Relaxed crystal structures

Sb4Te2Se (R-3m), relaxed in r2SCAN+D4:
{"group": "R-3m", "cell": {"a": 4.23, "c": 42.481}, "sites": [["Sb", "6c", 0, 0, 0.1484], ["Sb", "6c", 0, 0, 0.2918], ["Te", "6c", 0, 0, 0.4153], ["Se", "3a", 0, 0, 0]]}

Bi2Sb2Se3 (R-3m), relaxed in r2SCAN+D4:
{"group": "R-3m", "cell": {"a": 4.194, "c": 41.501}, "sites": [["Sb", "6c", 0, 0, 0.1479], ["Bi", "6c", 0, 0, 0.2876], ["Se", "6c", 0, 0, 0.416], ["Se", "3a", 0, 0, 0]]}

Bi2Sb2Se3 (R-3m), relaxed in r2SCAN+D4:
{"group": "R-3m", "cell": {"a": 4.188, "c": 40.786}, "sites": [["Bi", "6c", 0, 0, 0.1449], ["Sb", "6c", 0, 0, 0.2897], ["Se", "6c", 0, 0, 0.4134], ["Se", "3a", 0, 0, 0]]}

Bi4Te2S (R-3m), relaxed in LDA:
{"group": "R-3m", "cell": {"a": 4.314, "c": 39.936}, "sites": [["Bi", "6c", 0, 0, 0.1455], ["Bi", "6c", 0, 0, 0.293], ["Te", "6c", 0, 0, 0.4171], ["S", "3a", 0, 0, 0]]}

Bi4Te2S (R-3m), relaxed in rev-vdW-DF2:
{"group": "R-3m", "cell": {"a": 4.381, "c": 41.305}, "sites": [["Bi", "6c", 0, 0, 0.146], ["Bi", "6c", 0, 0, 0.2932], ["Te", "6c", 0, 0, 0.416], ["S", "3a", 0, 0, 0]]}
